Relaxed surfaces of Mg4HgSe5 (I-4m2)

Miller indices refer to the conventional cell with roughly a = 4.2 Å, c = 29.9 Å. A slab's termination, or an adsorbate's site, needn't be the most stable one. Unless it was free, the lattice is the bulk crystal's, which may come from another functional.

A (001) slab (1 Hg, 4 Mg and 5 Se atoms), relaxed in r2SCAN+rVV10 with the first 4 atoms held:
10
Lattice="4.2351 0 0 0 4.2351 0 0 0 27.5532" pbc="T T F"
Se 2.118 0 11.658
Mg 0 0 13.118
Se 0 2.118 14.578
Mg 2.118 2.118 16.038
Hg 0 0 7.07
Se 0 2.118 8.735
Mg 2.118 2.118 10.229
Se 2.118 0 17.452
Mg 0 0 18.972
Se 0 2.118 20.384
